Relaxed structures from a DFT study of In on Ru's site at the prismatic ⟨a⟩ edge dislocation in Ru (P63/mmc)

They can include metastable forms and reference structures, such as a clean host or a free molecule. Learned potentials proposed many of the starting structures, and made any amorphous part.

The defect in the dipole's cell (InRu647), relaxed in PBEsol with the first 418 atoms held:
648
Lattice="36.5623 0 0 1.2785 27.9945 0 0 0 8.4954" pbc="T T T"
Ru 16.396 1.511 0.001
Ru 13.59 1.647 0.001
Ru 35.95 1.571 0.001
Ru 2.203 1.706 0.001
Ru 5.069 1.844 0.001
Ru 10.767 1.772 0.001
Ru 7.897 1.909 0.001
Ru 20.654 3.629 0.001
Ru 17.89 3.741 0.001
Ru 31.65 3.666 0.001
Ru 34.426 3.784 0.001
Ru 0.657 3.914 0.001
Ru 15.121 3.865 0.001
Ru 12.313 3.998 0.001
Ru 3.474 4.056 0.001
Ru 9.509 4.143 0.001
Ru 6.395 4.243 0.001
Ru 22.066 5.915 0.001
Ru 24.777 5.869 0.001
Ru 27.488 5.876 0.001
Ru 30.207 5.932 0.001
Ru 19.352 6 0.001
Ru 32.933 6.026 0.001
Ru 16.627 6.112 0.001
Ru 35.669 6.143 0.001
Ru 13.882 6.231 0.001
Ru 1.887 6.271 0.001
Ru 4.671 6.44 0
Ru 8.126 6.424 0.002
Ru 11.076 6.373 0.001
Ru 23.445 8.224 0.001
Ru 26.122 8.202 0.002
Ru 28.802 8.229 0.001
Ru 20.774 8.295 0.001
Ru 31.477 8.304 0.001
Ru 18.115 8.397 0.001
Ru 34.137 8.417 0.001
Ru 15.479 8.521 0.001
Ru 36.764 8.554 0.001
Ru 2.775 8.739 0.001
Ru 12.884 8.674 0.001
Ru 5.314 8.927 0
Ru 10.343 8.872 0.001
Ru 7.816 8.973 0
Ru 24.787 10.545 0.002
Ru 27.44 10.544 0.001
Ru 22.142 10.601 0.001
Ru 30.089 10.6 0.002
Ru 19.509 10.702 0.001
Ru 32.725 10.705 0.001
Ru 16.89 10.828 0.001
Ru 35.343 10.842 0.001
Ru 1.378 11.002 0.001
Ru 14.286 10.968 0.001
Ru 11.699 11.111 0
Ru 3.963 11.15 0
Ru 9.12 11.232 0
Ru 6.54 11.268 0
Ru 20.863 13.015 0.002
Ru 18.256 13.143 0.001
Ru 33.964 13.14 0.001
Ru 15.657 13.281 0.001
Ru 36.562 13.297 0.001
Ru 2.6 13.446 0.001
Ru 13.059 13.422 0.001
Ru 10.453 13.534 0
Ru 5.211 13.555 0
Ru 7.834 13.588 0
Ru 17.01 15.596 0.001
Ru 1.245 15.732 0.001
Ru 14.404 15.726 0.001
Ru 3.868 15.844 0.001
Ru 11.784 15.834 0.001
Ru 6.508 15.903 0
Ru 9.151 15.898 0
Ru 15.769 18.034 0.001
Ru 2.503 18.141 0.001
Ru 13.133 18.141 0.001
Ru 5.159 18.216 0.001
Ru 7.822 18.243 0
Ru 10.483 18.217 0.001
Ru 14.523 20.439 0.001
Ru 3.776 20.514 0.001
Ru 11.845 20.524 0.001
Ru 6.469 20.566 0.001
Ru 9.158 20.57 0.001
Ru 15.982 22.708 0.001
Ru 2.343 22.786 0.001
Ru 13.249 22.813 0.001
Ru 5.077 22.868 0.001
Ru 7.804 22.904 0.001
Ru 10.526 22.884 0.001
Ru 3.651 25.136 0.001
Ru 14.694 25.067 0.001
Ru 6.417 25.216 0.001
Ru 9.171 25.229 0.001
Ru 11.925 25.176 0.001
Ru 16.175 27.292 0.001
Ru 2.173 27.36 0.001
Ru 13.38 27.418 0.001
Ru 4.981 27.483 0.001
Ru 10.567 27.534 0.001
Ru 7.786 27.562 0.001
Ru 14.957 0.839 2.125
Ru 0.827 0.902 2.125
Ru 3.659 1.037 2.125
Ru 12.157 0.965 2.125
Ru 6.496 1.134 2.125
Ru 9.307 1.102 2.125
Ru 19.245 2.928 2.125
Ru 16.472 3.05 2.125
Ru 33.07 2.978 2.125
Ru 35.86 3.106 2.125
Ru 2.108 3.243 2.125
Ru 13.678 3.187 2.125
Ru 10.872 3.315 2.124
Ru 4.968 3.399 2.125
Ru 7.934 3.515 2.124
Ru 23.413 5.112 2.125
Ru 26.134 5.093 2.125
Ru 28.861 5.13 2.125
Ru 20.689 5.183 2.125
Ru 31.595 5.213 2.125
Ru 17.957 5.288 2.125
Ru 34.339 5.323 2.125
Ru 0.541 5.446 2.125
Ru 15.217 5.404 2.125
Ru 12.43 5.527 2.125
Ru 3.346 5.568 2.125
Ru 6.318 5.638 2.125
Ru 9.603 5.611 2.124
Ru 24.779 7.427 2.125
Ru 27.469 7.432 2.125
Ru 22.092 7.472 2.125
Ru 30.161 7.484 2.125
Ru 19.414 7.556 2.125
Ru 32.845 7.577 2.125
Ru 16.748 7.666 2.125
Ru 35.508 7.695 2.125
Ru 1.57 7.84 2.125
Ru 14.112 7.795 2.125
Ru 4.108 8.04 2.125
Ru 6.596 8.019 2.122
Ru 11.534 7.96 2.124
Ru 9.025 8.075 2.125
Ru 23.453 9.779 2.125
Ru 26.115 9.755 2.125
Ru 28.778 9.782 2.125
Ru 20.803 9.855 2.125
Ru 31.433 9.858 2.125
Ru 18.169 9.961 2.125
Ru 34.069 9.974 2.125
Ru 15.552 10.085 2.125
Ru 36.681 10.11 2.125
Ru 12.957 10.219 2.124
Ru 2.706 10.267 2.124
Ru 5.28 10.43 2.124
Ru 10.38 10.374 2.124
Ru 7.823 10.495 2.124
Ru 22.152 12.162 2.125
Ru 19.533 12.269 2.125
Ru 32.691 12.267 2.125
Ru 16.926 12.399 2.125
Ru 35.298 12.409 2.125
Ru 14.328 12.541 2.125
Ru 1.331 12.571 2.125
Ru 3.927 12.704 2.124
Ru 11.735 12.678 2.124
Ru 6.529 12.803 2.124
Ru 9.135 12.777 2.124
Ru 18.28 14.714 2.125
Ru 15.679 14.852 2.125
Ru 36.534 14.86 2.125
Ru 2.579 14.997 2.124
Ru 13.073 14.981 2.124
Ru 5.198 15.096 2.124
Ru 7.83 15.126 2.124
Ru 10.457 15.081 2.124
Ru 17.046 17.167 2.125
Ru 1.212 17.295 2.125
Ru 14.427 17.294 2.125
Ru 3.847 17.399 2.124
Ru 11.796 17.395 2.124
Ru 6.497 17.454 2.124
Ru 9.149 17.451 2.124
Ru 15.822 19.598 2.125
Ru 2.46 19.695 2.125
Ru 13.163 19.7 2.124
Ru 5.136 19.769 2.124
Ru 7.815 19.795 2.124
Ru 10.493 19.772 2.124
Ru 14.585 21.995 2.125
Ru 3.73 22.066 2.125
Ru 6.45 22.121 2.124
Ru 9.16 22.127 2.124
Ru 11.872 22.081 2.124
Ru 2.289 24.333 2.125
Ru 16.049 24.255 2.125
Ru 5.052 24.422 2.124
Ru 10.537 24.442 2.125
Ru 13.284 24.367 2.125
Ru 7.796 24.463 2.124
Ru 17.544 26.485 2.125
Ru 14.748 26.611 2.125
Ru 37.363 26.559 2.125
Ru 3.606 26.682 2.125
Ru 11.949 26.733 2.125
Ru 6.4 26.777 2.125
Ru 9.174 26.795 2.124
Ru 16.396 1.511 4.249
Ru 13.59 1.647 4.249
Ru 35.95 1.571 4.249
Ru 2.203 1.706 4.249
Ru 5.069 1.844 4.248
Ru 10.767 1.772 4.249
Ru 7.897 1.909 4.248
Ru 20.654 3.629 4.249
Ru 17.89 3.741 4.249
Ru 31.65 3.666 4.249
Ru 34.426 3.784 4.249
Ru 0.657 3.914 4.249
Ru 15.121 3.864 4.249
Ru 12.313 3.998 4.249
Ru 3.474 4.056 4.248
Ru 9.509 4.143 4.249
Ru 6.395 4.243 4.249
Ru 22.066 5.915 4.249
Ru 24.777 5.869 4.249
Ru 27.488 5.876 4.249
Ru 30.207 5.932 4.249
Ru 19.352 6 4.249
Ru 32.933 6.026 4.249
Ru 16.627 6.112 4.249
Ru 35.669 6.143 4.249
Ru 13.882 6.231 4.248
Ru 1.887 6.271 4.248
Ru 4.671 6.439 4.248
Ru 8.126 6.424 4.25
Ru 11.076 6.373 4.249
Ru 23.445 8.224 4.249
Ru 26.122 8.202 4.249
Ru 28.802 8.229 4.249
Ru 20.774 8.295 4.249
Ru 31.477 8.304 4.249
Ru 18.115 8.397 4.249
Ru 34.137 8.417 4.249
Ru 15.479 8.521 4.249
Ru 36.764 8.554 4.249
Ru 2.775 8.739 4.248
Ru 12.884 8.674 4.248
Ru 5.314 8.927 4.248
Ru 10.343 8.872 4.249
Ru 7.816 8.973 4.247
Ru 24.787 10.545 4.249
Ru 27.44 10.544 4.249
Ru 22.142 10.601 4.249
Ru 30.089 10.6 4.249
Ru 19.509 10.702 4.249
Ru 32.725 10.705 4.249
Ru 16.89 10.828 4.249
Ru 35.343 10.842 4.249
Ru 1.378 11.002 4.248
Ru 14.286 10.968 4.249
Ru 11.699 11.111 4.248
Ru 3.963 11.15 4.248
Ru 9.12 11.232 4.248
Ru 6.54 11.268 4.248
Ru 20.863 13.015 4.249
Ru 18.256 13.143 4.249
Ru 33.964 13.14 4.249
Ru 15.657 13.281 4.249
Ru 36.562 13.297 4.249
Ru 2.6 13.446 4.248
Ru 13.059 13.422 4.248
Ru 10.453 13.534 4.248
Ru 5.211 13.555 4.248
Ru 7.834 13.588 4.248
Ru 17.01 15.596 4.249
Ru 1.245 15.732 4.248
Ru 14.404 15.726 4.248
Ru 3.868 15.844 4.248
Ru 11.784 15.834 4.248
Ru 6.508 15.903 4.248
Ru 9.151 15.898 4.248
Ru 15.769 18.034 4.249
Ru 2.503 18.141 4.248
Ru 13.133 18.141 4.248
Ru 5.159 18.216 4.248
Ru 7.822 18.243 4.248
Ru 10.483 18.217 4.248
Ru 14.523 20.439 4.248
Ru 3.776 20.514 4.248
Ru 11.845 20.524 4.248
Ru 6.469 20.566 4.248
Ru 9.158 20.57 4.248
Ru 15.982 22.708 4.249
Ru 2.343 22.786 4.249
Ru 13.249 22.813 4.248
Ru 5.077 22.868 4.248
Ru 7.804 22.904 4.248
Ru 10.526 22.884 4.248
Ru 3.651 25.136 4.249
Ru 14.694 25.067 4.249
Ru 6.417 25.216 4.248
Ru 9.171 25.229 4.248
Ru 11.925 25.176 4.248
Ru 16.175 27.292 4.249
Ru 2.173 27.36 4.249
Ru 13.38 27.418 4.249
Ru 4.981 27.483 4.249
Ru 10.567 27.534 4.248
Ru 7.786 27.562 4.248
Ru 14.957 0.839 6.372
Ru 0.827 0.902 6.372
Ru 3.659 1.037 6.372
Ru 12.157 0.965 6.373
Ru 6.496 1.134 6.372
Ru 9.307 1.102 6.372
Ru 19.245 2.928 6.373
Ru 16.472 3.05 6.373
Ru 33.07 2.978 6.373
Ru 35.86 3.106 6.372
Ru 2.108 3.243 6.372
Ru 13.678 3.187 6.373
Ru 10.872 3.315 6.372
Ru 4.968 3.399 6.372
Ru 7.934 3.515 6.372
Ru 23.413 5.112 6.373
Ru 26.134 5.093 6.373
Ru 28.861 5.13 6.373
Ru 20.689 5.183 6.373
Ru 31.595 5.213 6.373
Ru 17.957 5.288 6.373
Ru 34.339 5.323 6.372
Ru 0.541 5.446 6.372
Ru 15.217 5.404 6.373
Ru 12.43 5.527 6.373
Ru 3.346 5.568 6.373
Ru 6.318 5.638 6.373
Ru 9.602 5.611 6.372
Ru 24.779 7.427 6.373
Ru 27.469 7.432 6.373
Ru 22.092 7.472 6.373
Ru 30.161 7.484 6.373
Ru 19.414 7.556 6.373
Ru 32.845 7.577 6.372
Ru 16.748 7.666 6.373
Ru 35.508 7.695 6.373
Ru 1.57 7.84 6.373
Ru 14.112 7.795 6.372
Ru 4.108 8.04 6.372
Ru 6.596 8.019 6.37
Ru 11.534 7.96 6.372
Ru 9.025 8.075 6.372
Ru 23.453 9.779 6.373
Ru 26.115 9.755 6.373
Ru 28.778 9.782 6.373
Ru 20.803 9.855 6.373
Ru 31.433 9.858 6.373
Ru 18.169 9.961 6.373
Ru 34.069 9.974 6.373
Ru 15.552 10.085 6.372
Ru 36.681 10.11 6.372
Ru 12.957 10.219 6.372
Ru 2.706 10.267 6.372
Ru 5.28 10.43 6.371
Ru 10.38 10.374 6.372
Ru 7.823 10.495 6.371
Ru 22.152 12.162 6.373
Ru 19.533 12.269 6.373
Ru 32.691 12.267 6.373
Ru 16.926 12.399 6.372
Ru 35.298 12.409 6.372
Ru 14.328 12.541 6.372
Ru 1.331 12.571 6.372
Ru 3.927 12.704 6.372
Ru 11.735 12.678 6.372
Ru 6.529 12.803 6.371
Ru 9.135 12.777 6.371
Ru 18.28 14.714 6.372
Ru 15.679 14.852 6.372
Ru 36.534 14.86 6.372
Ru 2.579 14.997 6.372
Ru 13.073 14.981 6.372
Ru 5.198 15.096 6.371
Ru 7.83 15.126 6.372
Ru 10.457 15.081 6.371
Ru 17.046 17.167 6.372
Ru 1.212 17.295 6.372
Ru 14.427 17.294 6.372
Ru 3.847 17.399 6.372
Ru 11.796 17.395 6.372
Ru 6.497 17.454 6.372
Ru 9.149 17.451 6.372
Ru 15.822 19.598 6.372
Ru 2.46 19.695 6.372
Ru 13.163 19.7 6.372
Ru 5.136 19.769 6.372
Ru 7.815 19.795 6.372
Ru 10.493 19.772 6.372
Ru 14.585 21.995 6.372
Ru 3.73 22.066 6.372
Ru 6.45 22.121 6.372
Ru 9.16 22.127 6.372
Ru 11.872 22.081 6.372
Ru 2.289 24.333 6.372
Ru 16.049 24.255 6.372
Ru 5.052 24.422 6.372
Ru 10.537 24.442 6.372
Ru 13.284 24.367 6.372
Ru 7.796 24.463 6.372
Ru 17.544 26.485 6.372
Ru 14.748 26.611 6.372
Ru 37.363 26.559 6.372
Ru 3.606 26.682 6.372
Ru 11.949 26.733 6.372
Ru 6.4 26.777 6.372
Ru 9.174 26.795 6.372
Ru 24.764 1.209 0.001
Ru 27.537 1.225 0.001
Ru 21.976 1.272 0.001
Ru 30.342 1.32 0.002
Ru 19.188 1.385 0.001
Ru 33.137 1.438 0.001
Ru 26.143 3.536 0.001
Ru 23.402 3.554 0.001
Ru 28.886 3.574 0.002
Ru 23.479 12.916 0.002
Ru 26.106 12.868 0.002
Ru 28.738 12.898 0.002
Ru 31.358 12.997 0.001
Ru 24.801 15.211 0.002
Ru 27.408 15.19 0.002
Ru 22.203 15.321 0.001
Ru 30.015 15.276 0.002
Ru 32.608 15.425 0.001
Ru 19.609 15.454 0.001
Ru 35.202 15.589 0.001
Ru 26.118 17.511 0.002
Ru 28.674 17.54 0.002
Ru 23.561 17.626 0.002
Ru 31.236 17.728 0.002
Ru 20.981 17.775 0.001
Ru 18.386 17.909 0.001
Ru 33.822 17.883 0.001
Ru 36.432 18.025 0.001
Ru 27.377 19.83 0.003
Ru 22.401 20.036 0.001
Ru 24.928 19.951 0.001
Ru 29.836 19.963 0.001
Ru 19.826 20.199 0.001
Ru 32.379 20.155 0.001
Ru 17.189 20.328 0.001
Ru 34.994 20.302 0.001
Ru 1.093 20.422 0.001
Ru 24.292 22.356 0.001
In 27.484 22.385 0.001
Ru 30.656 22.401 0.002
Ru 21.497 22.475 0.001
Ru 18.714 22.589 0.001
Ru 33.389 22.554 0.002
Ru 36.165 22.675 0.001
Ru 25.846 24.584 0.002
Ru 29.056 24.644 0.001
Ru 23.067 24.685 0.001
Ru 20.238 24.812 0.001
Ru 31.821 24.756 0.001
Ru 17.466 24.945 0.001
Ru 34.654 24.891 0.001
Ru 37.43 25.021 0.001
Ru 27.435 26.834 0.002
Ru 24.628 26.917 0.001
Ru 21.774 27.029 0.001
Ru 30.273 26.969 0.001
Ru 33.115 27.092 0.001
Ru 18.977 27.161 0.001
Ru 35.924 27.23 0.001
Ru 26.149 0.433 2.123
Ru 23.361 0.479 2.126
Ru 28.965 0.528 2.123
Ru 20.553 0.58 2.123
Ru 31.767 0.636 2.124
Ru 17.761 0.706 2.125
Ru 34.579 0.771 2.125
Ru 22.011 2.824 2.125
Ru 24.77 2.771 2.126
Ru 27.52 2.784 2.126
Ru 30.291 2.864 2.125
Ru 24.785 12.098 2.126
Ru 27.429 12.093 2.126
Ru 30.069 12.152 2.125
Ru 26.102 14.405 2.124
Ru 28.728 14.437 2.125
Ru 23.483 14.461 2.126
Ru 31.34 14.545 2.126
Ru 20.877 14.574 2.125
Ru 33.939 14.7 2.125
Ru 27.4 16.722 2.127
Ru 24.819 16.761 2.124
Ru 29.983 16.832 2.127
Ru 22.24 16.887 2.124
Ru 19.651 17.026 2.125
Ru 32.564 16.992 2.124
Ru 35.16 17.154 2.125
Ru 26.122 19.016 2.132
Ru 28.64 19.04 2.135
Ru 23.599 19.128 2.117
Ru 21.054 19.322 2.127
Ru 31.171 19.251 2.123
Ru 33.741 19.44 2.126
Ru 18.459 19.473 2.125
Ru 36.364 19.582 2.125
Ru 22.815 21.614 2.124
Ru 32.068 21.716 2.133
Ru 20.048 21.767 2.124
Ru 17.305 21.88 2.125
Ru 34.83 21.856 2.124
Ru 1.007 21.971 2.125
Ru 24.391 23.84 2.123
Ru 30.465 23.923 2.123
Ru 21.616 24.007 2.124
Ru 18.809 24.129 2.125
Ru 33.284 24.089 2.127
Ru 36.077 24.212 2.125
Ru 25.993 26.102 2.137
Ru 23.173 26.229 2.127
Ru 28.906 26.165 2.129
Ru 20.336 26.35 2.125
Ru 31.726 26.291 2.127
Ru 34.559 26.426 2.125
Ru 29.233 21.535 2.167
Ru 27.543 23.877 2.215
Ru 25.809 21.554 2.278
Ru 24.769 1.205 4.249
Ru 27.534 1.22 4.249
Ru 21.978 1.271 4.249
Ru 30.343 1.323 4.249
Ru 19.189 1.386 4.249
Ru 33.137 1.438 4.249
Ru 26.142 3.537 4.249
Ru 23.4 3.555 4.249
Ru 28.888 3.576 4.249
Ru 23.478 12.915 4.249
Ru 26.105 12.868 4.249
Ru 28.739 12.897 4.249
Ru 31.358 12.997 4.249
Ru 24.802 15.218 4.249
Ru 27.408 15.188 4.249
Ru 22.202 15.318 4.249
Ru 30.013 15.283 4.249
Ru 32.608 15.424 4.249
Ru 19.61 15.454 4.249
Ru 35.201 15.588 4.249
Ru 26.119 17.493 4.249
Ru 28.662 17.544 4.25
Ru 23.559 17.625 4.249
Ru 31.237 17.722 4.249
Ru 20.981 17.774 4.249
Ru 18.386 17.909 4.249
Ru 33.821 17.885 4.249
Ru 36.432 18.025 4.249
Ru 24.919 19.896 4.248
Ru 29.835 19.938 4.25
Ru 22.41 20.038 4.249
Ru 19.826 20.202 4.249
Ru 32.372 20.152 4.249
Ru 17.189 20.328 4.249
Ru 34.994 20.303 4.249
Ru 1.093 20.422 4.249
Ru 24.269 22.377 4.249
Ru 27.599 22.412 4.248
Ru 30.591 22.418 4.249
Ru 21.49 22.471 4.248
Ru 18.712 22.59 4.249
Ru 33.4 22.554 4.249
Ru 36.163 22.675 4.249
Ru 25.909 24.506 4.25
Ru 29.039 24.628 4.249
Ru 23.067 24.69 4.249
Ru 31.814 24.749 4.249
Ru 20.243 24.812 4.249
Ru 17.465 24.946 4.248
Ru 34.652 24.894 4.249
Ru 37.43 25.02 4.249
Ru 24.612 26.915 4.249
Ru 27.439 26.855 4.249
Ru 21.772 27.032 4.249
Ru 30.293 26.981 4.249
Ru 33.113 27.092 4.249
Ru 18.977 27.16 4.249
Ru 35.925 27.23 4.249
Ru 27.354 19.998 4.252
Ru 25.809 21.552 6.217
Ru 29.233 21.536 6.331
Ru 27.541 23.876 6.282
Ru 26.149 0.433 6.376
Ru 23.361 0.479 6.373
Ru 28.964 0.528 6.375
Ru 20.554 0.58 6.374
Ru 31.767 0.636 6.374
Ru 17.761 0.706 6.372
Ru 34.579 0.771 6.372
Ru 22.011 2.824 6.373
Ru 24.77 2.771 6.372
Ru 27.52 2.784 6.372
Ru 30.291 2.865 6.373
Ru 24.785 12.098 6.373
Ru 27.429 12.093 6.373
Ru 30.069 12.152 6.373
Ru 26.102 14.405 6.374
Ru 28.728 14.437 6.374
Ru 23.483 14.461 6.372
Ru 31.34 14.545 6.372
Ru 20.878 14.574 6.373
Ru 33.939 14.7 6.373
Ru 27.4 16.722 6.372
Ru 24.819 16.761 6.374
Ru 29.983 16.832 6.372
Ru 22.24 16.887 6.374
Ru 19.651 17.026 6.373
Ru 32.564 16.992 6.374
Ru 35.16 17.154 6.372
Ru 26.121 19.016 6.366
Ru 28.639 19.04 6.365
Ru 23.599 19.128 6.38
Ru 21.054 19.322 6.371
Ru 31.172 19.25 6.375
Ru 33.741 19.44 6.372
Ru 18.459 19.473 6.372
Ru 36.365 19.582 6.373
Ru 22.815 21.614 6.373
Ru 32.068 21.716 6.365
Ru 20.048 21.766 6.373
Ru 17.306 21.88 6.373
Ru 34.83 21.856 6.374
Ru 1.007 21.971 6.372
Ru 24.392 23.84 6.374
Ru 30.465 23.922 6.376
Ru 21.616 24.006 6.373
Ru 18.809 24.129 6.372
Ru 33.284 24.089 6.37
Ru 36.077 24.212 6.373
Ru 25.993 26.102 6.361
Ru 23.173 26.229 6.37
Ru 28.906 26.165 6.369
Ru 20.336 26.35 6.373
Ru 31.726 26.291 6.371
Ru 34.559 26.426 6.373
